Relaxed structures from a DFT study of these cases:
- MoO2Cl2 adsorbed on a full inhibitor layer of 3-hexyne (bound by hexyne → C6H9* + ½ H2; 3.4 per nm²) on bare W(110)
- the reaction MoO2Cl2 → MoOCl2* + O* at a full inhibitor layer of 3-hexyne (bound by hexyne → C6H9* + ½ H2; 3.4 per nm²) on bare W(110)
- the reaction MoO2Cl2 → MoO2Cl* + Cl* at a full inhibitor layer of 3-hexyne (bound by hexyne → C6H9* + ½ H2; 3.4 per nm²) on bare W(110)
- MoO2Cl2 adsorbed on a full inhibitor layer of 3-hexyne (bound by hexyne → C6H9* + ½ H2; 3.4 per nm²), less one molecule per cell, on bare W(110)
- the reaction MoO2Cl2 → MoO2Cl* + Cl* at a full inhibitor layer of 3-hexyne (bound by hexyne → C6H9* + ½ H2; 3.4 per nm²), less one molecule per cell, on bare W(110)

They can include metastable forms and reference structures, such as a clean host or a free molecule. Learned potentials proposed many of the starting structures, and made any amorphous part.

A slab (C30Cl2H45MoO2W84), relaxed in r2SCAN+rVV10 with the first 42 atoms held:
164
Lattice="12.9382 0 0 -5.9863 11.47 0 0 0 27.5" pbc="T T F"
W 3.862 0.273 6
W 11.586 0.819 6
W 6.373 1.365 6
W 1.159 1.912 6
W 8.883 2.458 6
W 3.669 3.004 6
W -1.545 3.55 6
W 6.179 4.096 6
W 0.965 4.643 6
W 8.69 5.189 6
W 3.476 5.735 6
W -1.738 6.281 6
W 5.986 6.827 6
W 0.772 7.374 6
W 8.497 7.92 6
W 3.283 8.466 6
W -1.931 9.012 6
W 5.793 9.558 6
W 0.579 10.104 6
W -4.635 10.651 6
W 3.09 11.197 6
W 0 0 8.235
W 7.724 0.546 8.235
W 2.51 1.092 8.235
W 10.235 1.639 8.235
W 5.021 2.185 8.235
W -0.193 2.731 8.235
W 7.531 3.277 8.235
W 2.317 3.823 8.235
W 10.042 4.37 8.235
W 4.828 4.916 8.235
W -0.386 5.462 8.235
W 7.338 6.008 8.235
W 2.124 6.554 8.235
W -3.09 7.101 8.235
W 4.635 7.647 8.235
W -0.579 8.193 8.235
W 7.145 8.739 8.235
W 1.931 9.285 8.235
W -3.283 9.832 8.235
W 4.441 10.378 8.235
W -0.772 10.924 8.235
W 3.673 3.018 10.431
W 8.494 7.914 10.419
W -4.63 10.655 10.427
W 3.86 0.281 10.473
W 11.562 0.814 10.483
W 6.365 1.346 10.462
W 1.16 1.922 10.464
W 8.881 2.459 10.466
W -1.526 3.572 10.515
W 6.174 4.087 10.489
W 0.977 4.645 10.499
W 8.689 5.188 10.499
W 3.482 5.734 10.455
W -1.731 6.277 10.487
W 5.986 6.815 10.485
W 0.786 7.359 10.476
W 3.312 8.47 10.509
W -1.928 9.031 10.472
W 5.816 9.561 10.464
W 0.575 10.094 10.485
W 3.07 11.175 10.462
W 0.054 0.067 12.645
W 2.5 1.094 12.603
W 10.139 1.608 12.626
W 7.481 3.22 12.646
W 2.29 3.818 12.642
W -3.127 7.168 12.585
W 7.128 8.755 12.595
W -3.281 9.817 12.632
W 7.708 0.495 12.652
W 4.957 2.122 12.668
W -0.224 2.781 12.724
W 4.863 4.923 12.659
W 7.36 5.94 12.748
W 2.214 6.579 12.722
W 4.7 7.65 12.694
W -0.551 8.231 12.695
W 10.026 4.354 12.798
W 1.901 9.263 12.755
W 4.449 10.387 12.751
W -0.816 10.938 12.794
W -0.435 5.606 12.857
O 10.998 2.924 13.86
O 9.11 5.813 13.969
C 5.743 3.455 14.137
C 6.268 10.223 14.119
C 1.387 5.242 14.187
C 2.842 10.564 14.217
C 9.382 0.409 14.291
C 0.671 4.024 14.28
C 6.54 4.62 14.303
C 5.591 8.979 14.253
C -1.609 9.199 14.319
C -2.855 8.454 14.452
Mo -1.962 6.436 14.782
C 5.099 2.381 14.874
C 6.76 11.367 14.877
C 2.056 6.259 14.951
H 0.068 10.221 14.977
C -1.012 10.28 15.023
H 2.926 8.666 15.144
C 2.322 9.563 15.086
H 11.939 0.507 15.266
H 5.798 1.688 15.326
H 3.261 3.422 15.272
H 1.37 7.008 15.327
H 8.421 7.48 15.297
H -4.67 9.188 15.332
H -4.091 11.042 15.306
H 4.06 5.578 15.446
H 0.55 2.283 15.456
H 8.29 2.686 15.46
C -3.962 8.391 15.533
H 3.205 1.704 15.646
C 0.291 3.333 15.583
H -0.795 3.355 15.633
H 4.879 7.468 15.585
C 5.525 8.342 15.628
C 9.624 1.006 15.677
H 10.506 1.647 15.668
C 3.841 2.591 15.675
C 6.968 5.068 15.698
H 6.886 6.154 15.75
H 8.039 4.867 15.775
H 6.525 7.947 15.81
C -5.003 11.339 15.824
C 3.156 5.957 15.932
H 1.159 0.86 16.242
H 7.542 1.289 16.243
C 8.464 1.863 16.158
C -1.489 10.87 16.315
H -2.556 11.07 16.349
H 9.811 0.197 16.387
Cl 10.383 4.781 16.406
C 1.649 9.884 16.397
H 1.176 10.863 16.407
H 5.018 0.329 16.544
H 3.408 6.859 16.49
Cl -0.608 7.26 16.509
H 4.053 2.808 16.73
H 2.848 5.222 16.675
H 0.907 9.138 16.671
H 4.191 9.694 16.674
H -5.144 10.668 16.68
C 5.156 9.221 16.812
H 6.369 3.383 16.937
C 0.812 3.837 16.921
C 6.282 4.469 16.917
H 5.227 4.727 16.979
H 0.665 4.912 17.025
C -3.686 8.364 17.036
H 5.893 10.006 16.971
H 8.694 2.302 17.131
H 1.86 3.592 17.086
H -1.256 10.17 17.124
H 2.396 9.896 17.199
H -3.159 7.465 17.349
H -3.121 9.225 17.382
H 8.285 8.373 17.549
H 0.23 3.356 17.71
H 5.111 8.612 17.719
H 6.776 4.856 17.811

A slab (C24Cl2H36MoO2W84), relaxed in r2SCAN+rVV10 with the first 42 atoms held:
149
Lattice="12.9382 0 0 -5.9863 11.47 0 0 0 25" pbc="T T F"
W 3.862 0.273 6
W 11.586 0.819 6
W 6.373 1.365 6
W 1.159 1.912 6
W 8.883 2.458 6
W 3.669 3.004 6
W -1.545 3.55 6
W 6.179 4.096 6
W 0.965 4.643 6
W 8.69 5.189 6
W 3.476 5.735 6
W -1.738 6.281 6
W 5.986 6.827 6
W 0.772 7.374 6
W 8.497 7.92 6
W 3.283 8.466 6
W -1.931 9.012 6
W 5.793 9.558 6
W 0.579 10.104 6
W -4.635 10.651 6
W 3.09 11.197 6
W 0 0 8.235
W 7.724 0.546 8.235
W 2.51 1.092 8.235
W 10.235 1.639 8.235
W 5.021 2.185 8.235
W -0.193 2.731 8.235
W 7.531 3.277 8.235
W 2.317 3.823 8.235
W 10.042 4.37 8.235
W 4.828 4.916 8.235
W -0.386 5.462 8.235
W 7.338 6.008 8.235
W 2.124 6.554 8.235
W -3.09 7.101 8.235
W 4.635 7.647 8.235
W -0.579 8.193 8.235
W 7.145 8.739 8.235
W 1.931 9.285 8.235
W -3.283 9.832 8.235
W 4.441 10.378 8.235
W -0.772 10.924 8.235
W 6.373 1.367 10.44
W 3.661 3.016 10.45
W 8.505 7.906 10.443
W -4.648 10.659 10.438
W 3.854 0.283 10.497
W 11.558 0.807 10.487
W 1.16 1.921 10.488
W 8.887 2.444 10.459
W -1.539 3.566 10.477
W 6.181 4.092 10.485
W 0.976 4.657 10.49
W 8.697 5.185 10.482
W 3.481 5.731 10.465
W -1.728 6.313 10.465
W 5.992 6.822 10.493
W 0.781 7.373 10.469
W 3.309 8.467 10.502
W -1.935 9.01 10.472
W 5.807 9.563 10.463
W 0.562 10.096 10.472
W 3.073 11.191 10.466
W 7.697 0.519 12.62
W 5.039 2.196 12.649
W 10.041 4.375 12.606
W 7.116 8.744 12.623
W -3.336 9.762 12.587
W 0.05 0.047 12.682
W 2.566 1.072 12.713
W 10.213 1.688 12.654
W -0.186 2.73 12.67
W 7.559 3.283 12.665
W 2.336 3.79 12.673
W 4.842 4.924 12.68
W -0.397 5.461 12.655
W 7.342 5.988 12.682
W 2.191 6.58 12.736
W -3.125 7.081 12.713
W 4.657 7.656 12.701
W 1.892 9.274 12.709
W -0.785 10.969 12.682
W -0.575 8.186 12.767
W 4.447 10.386 12.75
O -2.449 11.057 14.008
C 1.264 5.244 14.125
C 6.164 10.195 14.13
C 2.758 10.629 14.148
C 9.384 0.43 14.206
C 5.803 3.466 14.159
C 0.583 3.999 14.216
C 6.583 4.655 14.258
C 5.529 8.923 14.272
O -0.601 8.164 14.716
Mo -2.191 9.108 14.797
C 5.215 2.351 14.894
C 6.847 11.197 14.915
C 1.853 6.267 14.958
C 2.129 9.622 14.954
H 2.77 8.792 15.233
H 5.949 1.665 15.314
H 3.243 3.132 15.317
H 1.141 7.015 15.298
Cl -3.286 7.063 15.258
H 12.187 0.48 15.355
H 10.534 1.837 15.353
H -4.468 9.906 15.382
C 9.74 1.094 15.53
H -0.177 2.439 15.495
H 8.142 2.538 15.512
C 0.194 3.466 15.59
C 7.105 5.154 15.602
H 3.702 5.341 15.57
H 7.196 6.242 15.56
H 4.947 7.367 15.64
H -1.78 4.348 15.705
H 8.132 4.789 15.7
C 5.483 8.319 15.674
H 0.407 10.729 15.653
C 3.99 2.472 15.767
C -4.968 10.783 15.818
H 3.537 1.486 15.903
H 6.524 8.061 15.905
H 1.765 0.093 15.959
C 2.861 5.884 16.007
C 1.145 10.006 16.017
H 10.165 0.339 16.198
C 8.575 1.807 16.2
H 1.101 3.394 16.2
C -0.848 4.338 16.279
H -0.507 5.373 16.361
H 0.602 9.146 16.399
H 7.791 1.111 16.492
H 3.244 6.769 16.519
H 3.91 9.451 16.69
H 4.226 2.862 16.765
C 6.326 4.76 16.849
H 5.293 5.103 16.815
H 2.417 5.241 16.78
C 4.957 9.185 16.814
H -5.309 10.47 16.811
H 5.531 10.107 16.902
H 1.66 10.47 16.869
H 6.32 3.678 16.981
Cl -2.118 9.935 17.033
H 8.915 2.339 17.092
H -1.065 3.966 17.282
H 6.801 5.207 17.725
H 5.057 8.641 17.757

A slab (C24Cl2H36MoO2W84), relaxed in r2SCAN+rVV10 with the first 42 atoms held:
149
Lattice="12.9382 0 0 -5.9863 11.47 0 0 0 25" pbc="T T F"
W 3.862 0.273 6
W 11.586 0.819 6
W 6.373 1.365 6
W 1.159 1.912 6
W 8.883 2.458 6
W 3.669 3.004 6
W -1.545 3.55 6
W 6.179 4.096 6
W 0.965 4.643 6
W 8.69 5.189 6
W 3.476 5.735 6
W -1.738 6.281 6
W 5.986 6.827 6
W 0.772 7.374 6
W 8.497 7.92 6
W 3.283 8.466 6
W -1.931 9.012 6
W 5.793 9.558 6
W 0.579 10.104 6
W -4.635 10.651 6
W 3.09 11.197 6
W 0 0 8.235
W 7.724 0.546 8.235
W 2.51 1.092 8.235
W 10.235 1.639 8.235
W 5.021 2.185 8.235
W -0.193 2.731 8.235
W 7.531 3.277 8.235
W 2.317 3.823 8.235
W 10.042 4.37 8.235
W 4.828 4.916 8.235
W -0.386 5.462 8.235
W 7.338 6.008 8.235
W 2.124 6.554 8.235
W -3.09 7.101 8.235
W 4.635 7.647 8.235
W -0.579 8.193 8.235
W 7.145 8.739 8.235
W 1.931 9.285 8.235
W -3.283 9.832 8.235
W 4.441 10.378 8.235
W -0.772 10.924 8.235
W 6.374 1.368 10.439
W 8.89 2.441 10.449
W 3.671 3.019 10.445
W 8.497 7.92 10.427
W -4.649 10.659 10.423
W 3.86 0.29 10.491
W 11.561 0.806 10.484
W 1.167 1.921 10.494
W -1.531 3.568 10.482
W 6.178 4.094 10.481
W 0.983 4.655 10.49
W 8.696 5.19 10.48
W 3.48 5.735 10.47
W -1.732 6.308 10.487
W 5.99 6.828 10.494
W 0.775 7.37 10.487
W 3.307 8.466 10.506
W -1.932 9.006 10.469
W 5.803 9.566 10.47
W 0.562 10.096 10.478
W 3.074 11.186 10.469
W 7.699 0.526 12.614
W 7.551 3.29 12.646
W 10.002 4.309 12.61
W 7.126 8.755 12.633
W -3.332 9.782 12.566
W 0.042 0.047 12.681
W 2.564 1.088 12.689
W 10.22 1.673 12.652
W 5.033 2.205 12.673
W -0.19 2.722 12.666
W 2.334 3.802 12.657
W 4.839 4.929 12.679
W -0.398 5.473 12.715
W 7.337 6.018 12.662
W -3.114 7.106 12.699
W 4.655 7.668 12.705
W 1.887 9.278 12.728
W -0.79 10.984 12.673
W 2.176 6.576 12.757
W -0.557 8.22 12.783
W 4.441 10.386 12.761
O -2.429 10.952 14.063
C 9.37 0.438 14.217
C 5.842 3.489 14.166
C 0.645 3.959 14.218
C 6.622 4.681 14.23
C 1.289 5.229 14.156
C 6.207 10.193 14.15
C 2.736 10.64 14.166
C 5.527 8.946 14.276
Cl -2.237 5.612 14.538
O -0.671 8.18 14.744
Mo -2.323 8.995 14.744
C 5.263 2.378 14.911
C 6.788 11.278 14.915
C 1.861 6.247 15
C 2.075 9.65 14.973
H 12.035 0.494 15.313
H 5.999 1.684 15.31
H 1.14 6.99 15.336
H 2.704 8.824 15.292
H 10.498 1.874 15.352
H -0.141 2.353 15.421
H 3.34 3.214 15.379
H 7.52 6.285 15.35
H -4.279 10.39 15.445
C 9.714 1.121 15.536
H 8.101 2.548 15.507
C 7.245 5.231 15.508
C 0.392 3.297 15.575
H 8.205 4.722 15.638
H 3.74 5.379 15.605
H 4.771 7.429 15.581
H 0.331 10.767 15.609
C 5.41 8.312 15.654
C 4.069 2.531 15.817
H 1.377 3.004 15.949
H 6.411 7.934 15.89
C -5.003 11.086 15.862
H 3.583 1.562 15.959
C 2.87 5.867 16.048
C 1.065 10.057 16.011
H 1.499 0.56 16.053
H 10.149 0.381 16.215
C 8.545 1.831 16.201
H 0.526 9.195 16.398
H 7.768 1.132 16.506
H -1.408 4.108 16.502
Cl -3.512 8.05 16.511
C -0.327 4.123 16.64
H -0.003 5.165 16.632
H 3.206 6.746 16.604
H 5.462 5.57 16.719
H 3.954 9.601 16.651
H 4.338 2.918 16.809
C 6.436 5.09 16.789
H 2.444 5.172 16.785
C 4.955 9.201 16.807
H -5.312 10.664 16.826
H 5.636 10.038 16.948
H 1.561 10.541 16.862
H 6.279 4.036 17.024
H 8.884 2.376 17.086
H -0.114 3.708 17.627
H 6.982 5.547 17.617
H 4.946 8.62 17.732

A slab (C24Cl2H36MoO2W84), relaxed in r2SCAN+rVV10 with the first 42 atoms held:
149
Lattice="12.9382 0 0 -5.9863 11.47 0 0 0 25" pbc="T T F"
W 3.862 0.273 6
W 11.586 0.819 6
W 6.373 1.365 6
W 1.159 1.912 6
W 8.883 2.458 6
W 3.669 3.004 6
W -1.545 3.55 6
W 6.179 4.096 6
W 0.965 4.643 6
W 8.69 5.189 6
W 3.476 5.735 6
W -1.738 6.281 6
W 5.986 6.827 6
W 0.772 7.374 6
W 8.497 7.92 6
W 3.283 8.466 6
W -1.931 9.012 6
W 5.793 9.558 6
W 0.579 10.104 6
W -4.635 10.651 6
W 3.09 11.197 6
W 0 0 8.235
W 7.724 0.546 8.235
W 2.51 1.092 8.235
W 10.235 1.639 8.235
W 5.021 2.185 8.235
W -0.193 2.731 8.235
W 7.531 3.277 8.235
W 2.317 3.823 8.235
W 10.042 4.37 8.235
W 4.828 4.916 8.235
W -0.386 5.462 8.235
W 7.338 6.008 8.235
W 2.124 6.554 8.235
W -3.09 7.101 8.235
W 4.635 7.647 8.235
W -0.579 8.193 8.235
W 7.145 8.739 8.235
W 1.931 9.285 8.235
W -3.283 9.832 8.235
W 4.441 10.378 8.235
W -0.772 10.924 8.235
W 6.373 1.368 10.44
W 8.89 2.441 10.45
W 3.672 3.019 10.444
W 8.498 7.921 10.427
W -4.649 10.659 10.423
W 3.86 0.29 10.492
W 11.561 0.806 10.485
W 1.167 1.92 10.494
W -1.53 3.567 10.483
W 6.178 4.094 10.481
W 0.983 4.655 10.489
W 8.697 5.189 10.48
W 3.48 5.735 10.47
W -1.732 6.308 10.487
W 5.99 6.827 10.494
W 0.775 7.37 10.486
W 3.307 8.465 10.505
W -1.932 9.006 10.471
W 5.803 9.566 10.47
W 0.562 10.095 10.478
W 3.073 11.186 10.469
W 7.697 0.526 12.614
W 7.55 3.291 12.647
W 10.001 4.308 12.61
W 7.126 8.754 12.632
W -3.33 9.783 12.569
W 0.042 0.047 12.682
W 2.563 1.09 12.687
W 10.219 1.673 12.652
W 5.032 2.204 12.673
W -0.191 2.722 12.666
W 2.334 3.803 12.657
W 4.839 4.93 12.679
W -0.398 5.473 12.715
W 7.337 6.019 12.662
W -3.113 7.105 12.7
W 4.654 7.669 12.705
W 1.885 9.278 12.728
W -0.79 10.985 12.675
W 2.175 6.576 12.757
W -0.557 8.218 12.783
W 4.441 10.386 12.761
C 6.205 10.191 14.15
O -2.419 10.942 14.071
C 9.369 0.437 14.217
C 5.841 3.49 14.165
C 0.647 3.958 14.217
C 6.621 4.683 14.229
C 1.289 5.229 14.157
C 2.736 10.639 14.166
C 5.526 8.944 14.276
Cl -2.233 5.61 14.537
O -0.666 8.181 14.744
Mo -2.322 8.987 14.745
C 5.261 2.38 14.911
C 6.789 11.273 14.917
C 1.86 6.247 15.001
C 2.071 9.652 14.974
H 12.037 0.49 15.315
H 5.997 1.686 15.309
H 10.501 1.871 15.35
H 7.515 6.289 15.349
H 1.139 6.99 15.337
H 2.696 8.823 15.292
H -0.14 2.348 15.413
H 3.34 3.221 15.38
H -4.281 10.381 15.443
C 9.714 1.121 15.535
H 8.108 2.556 15.502
C 7.242 5.234 15.507
C 0.392 3.292 15.571
H 8.204 4.727 15.636
H 3.739 5.379 15.605
H 4.781 7.423 15.583
H 0.329 10.775 15.606
C 5.412 8.312 15.655
C 4.067 2.535 15.817
H 1.378 2.997 15.945
H 6.416 7.944 15.893
C -5.005 11.075 15.865
H 3.578 1.566 15.955
C 2.87 5.868 16.049
C 1.061 10.065 16.011
H 1.498 0.546 16.064
H 10.146 0.38 16.215
C 8.547 1.837 16.198
H 0.522 9.205 16.403
H 7.767 1.142 16.502
H -1.408 4.102 16.497
Cl -3.506 8.039 16.513
C -0.328 4.113 16.639
H 0 5.154 16.639
H 3.206 6.746 16.604
H 5.46 5.569 16.719
H 3.942 9.587 16.65
H 4.336 2.918 16.81
C 6.435 5.09 16.789
H 2.444 5.173 16.785
C 4.947 9.199 16.806
H -5.317 10.646 16.825
H 5.619 10.045 16.943
H 1.56 10.553 16.858
H 6.279 4.036 17.023
H 8.888 2.382 17.082
H -0.12 3.691 17.624
H 6.981 5.548 17.616
H 4.947 8.621 17.733
